Relaxed crystal structures

Pt2GeTe (P3m1), relaxed in r2SCAN:
{"group": "P3m1", "cell": {"a": 4.105, "c": 5.785}, "sites": [["Pt", "1a", 0, 0, 0], ["Pt", "1b", "1/3", "2/3", 0.685], ["Ge", "1c", "2/3", "1/3", 0.7803], ["Te", "1b", "1/3", "2/3", 0.2382]]}

TiMoGeC (P3m1), relaxed in r2SCAN:
{"group": "P3m1", "cell": {"a": 3.038, "c": 6.667}, "sites": [["Ti", "1a", 0, 0, 0], ["C", "1b", "1/3", "2/3", 0.1716], ["Mo", "1c", "2/3", "1/3", 0.3512], ["Ge", "1b", "1/3", "2/3", 0.6661]]}
